Relaxed surfaces of NbTaS4 (P-6m2)

Miller indices refer to the conventional cell with roughly a = 3.3 Å, c = 12.0 Å. A slab's termination, or an adsorbate's site, needn't be the most stable one. Unless it was free, the lattice is the bulk crystal's, which may come from another functional.

A (0001) slab (4 Nb, 16 S and 4 Ta atoms, net moment 0.7 μB), relaxed in RPBE with the first 8 atoms held:
24
Lattice="5.777 0 0 0 6.6711 0 0 0 24.1083" pbc="T T F"
S 3.852 0 10.578
S 0.964 1.668 10.578
S 3.852 3.336 10.578
S 0.964 5.003 10.578
S 1.924 0 13.531
S 4.813 1.668 13.531
S 1.924 3.336 13.531
S 4.813 5.003 13.531
S 3.852 0 7.424
S 0.964 1.668 7.424
S 3.852 3.336 7.424
S 0.964 5.003 7.424
Ta 0.001 0 9.004
Ta 2.889 1.668 9.004
Ta 0.001 3.336 9.004
Ta 2.889 5.003 9.004
Nb 5.776 0 15.106
Nb 2.887 1.668 15.106
Nb 5.776 3.336 15.106
Nb 2.887 5.003 15.106
S 1.925 0 16.687
S 4.813 1.668 16.687
S 1.925 3.336 16.687
S 4.813 5.003 16.687

A (0001) slab (4 Nb, 16 S and 4 Ta atoms, net moment 1.3 μB), relaxed in RPBE with the first 12 atoms held:
24
Lattice="5.777 0 0 0 6.6711 0 0 0 24.1083" pbc="T T F"
S 3.852 0 6.174
S 0.964 1.668 6.174
S 3.852 3.336 6.174
S 0.964 5.003 6.174
Ta 0.001 0 7.754
Ta 2.889 1.668 7.754
Ta 0.001 3.336 7.754
Ta 2.889 5.003 7.754
S 3.852 0 9.328
S 0.964 1.668 9.328
S 3.852 3.336 9.328
S 0.964 5.003 9.328
S 1.93 0 14.169
S 4.818 1.668 14.169
S 1.93 3.336 14.169
S 4.818 5.003 14.169
Nb 0.004 0 15.746
Nb 2.893 1.668 15.746
Nb 0.004 3.336 15.746
Nb 2.893 5.003 15.746
S 1.93 0 17.323
S 4.818 1.668 17.323
S 1.93 3.336 17.323
S 4.818 5.003 17.323

A (0001) slab with H added as an adsorbate (1 H, 8 Nb, 32 S and 8 Ta atoms), relaxed in RPBE with the first 24 atoms held:
49
Lattice="5.777 6.6711 0 -5.777 6.6711 0 0 0 24.1083" pbc="T T F"
S 0.964 1.668 6.174
S -1.925 3.336 6.174
S 0.964 5.003 6.174
S -1.925 6.671 6.174
S 3.852 6.671 6.174
S 0.964 8.339 6.174
S -1.925 10.007 6.174
S 0.964 11.674 6.174
Ta 0.001 0 7.754
Ta 0.001 3.336 7.754
Ta -2.888 5.003 7.754
Ta 2.889 5.003 7.754
Ta 0.001 6.671 7.754
Ta -2.888 8.339 7.754
Ta 2.889 8.339 7.754
Ta 0.001 10.007 7.754
S 0.964 1.668 9.328
S -1.925 3.336 9.328
S 0.964 5.003 9.328
S -1.925 6.671 9.328
S 3.852 6.671 9.328
S 0.964 8.339 9.328
S -1.925 10.007 9.328
S 0.964 11.674 9.328
S -0.93 5.006 14.147
S -0.93 8.336 14.147
S -0.944 1.676 14.155
S 1.934 3.358 14.178
S 1.936 6.671 14.176
S 1.934 9.984 14.178
S -0.944 11.666 14.155
S -3.836 6.671 14.329
Nb -0.008 3.332 15.745
Nb -2.791 4.898 15.743
Nb 0.014 6.671 15.742
Nb -2.791 8.444 15.743
Nb -0.008 10.01 15.745
Nb 2.93 5.024 15.752
Nb 5.661 6.671 15.75
Nb 2.93 8.318 15.752
S -3.831 6.671 17.206
S 1.935 3.354 17.323
S -0.928 5.001 17.348
S 1.929 6.671 17.325
S -0.928 8.341 17.348
S 1.935 9.988 17.323
S -0.947 1.676 17.352
S -0.947 11.666 17.352
H -3.828 6.671 18.568

A (0001) slab (8 Nb, 32 S and 8 Ta atoms, net moment 4.1 μB), relaxed in RPBE with the first 24 atoms held:
48
Lattice="5.777 6.6711 0 -5.777 6.6711 0 0 0 24.1083" pbc="T T F"
S 0.964 1.668 6.174
S -1.925 3.336 6.174
S 0.964 5.003 6.174
S -1.925 6.671 6.174
S 3.852 6.671 6.174
S 0.964 8.339 6.174
S -1.925 10.007 6.174
S 0.964 11.674 6.174
Ta 0.001 0 7.754
Ta 0.001 3.336 7.754
Ta -2.888 5.003 7.754
Ta 2.889 5.003 7.754
Ta 0.001 6.671 7.754
Ta -2.888 8.339 7.754
Ta 2.889 8.339 7.754
Ta 0.001 10.007 7.754
S 0.964 1.668 9.328
S -1.925 3.336 9.328
S 0.964 5.003 9.328
S -1.925 6.671 9.328
S 3.852 6.671 9.328
S 0.964 8.339 9.328
S -1.925 10.007 9.328
S 0.964 11.674 9.328
S -0.895 1.668 14.188
S 1.994 3.335 14.187
S -0.895 5.004 14.187
S -3.783 6.671 14.187
S 1.996 6.671 14.187
S -0.895 8.338 14.187
S 1.994 10.007 14.187
S -0.895 11.674 14.188
Nb 0.068 3.336 15.765
Nb -2.822 5.003 15.765
Nb 2.955 5.002 15.765
Nb -5.708 6.671 15.765
Nb 0.069 6.671 15.765
Nb -2.822 8.339 15.765
Nb 2.955 8.34 15.765
Nb 0.068 10.007 15.765
S -0.895 1.668 17.342
S 1.994 3.335 17.343
S -0.895 5.004 17.343
S -3.783 6.671 17.343
S 1.996 6.671 17.343
S -0.895 8.339 17.343
S 1.994 10.007 17.343
S -0.895 11.674 17.342
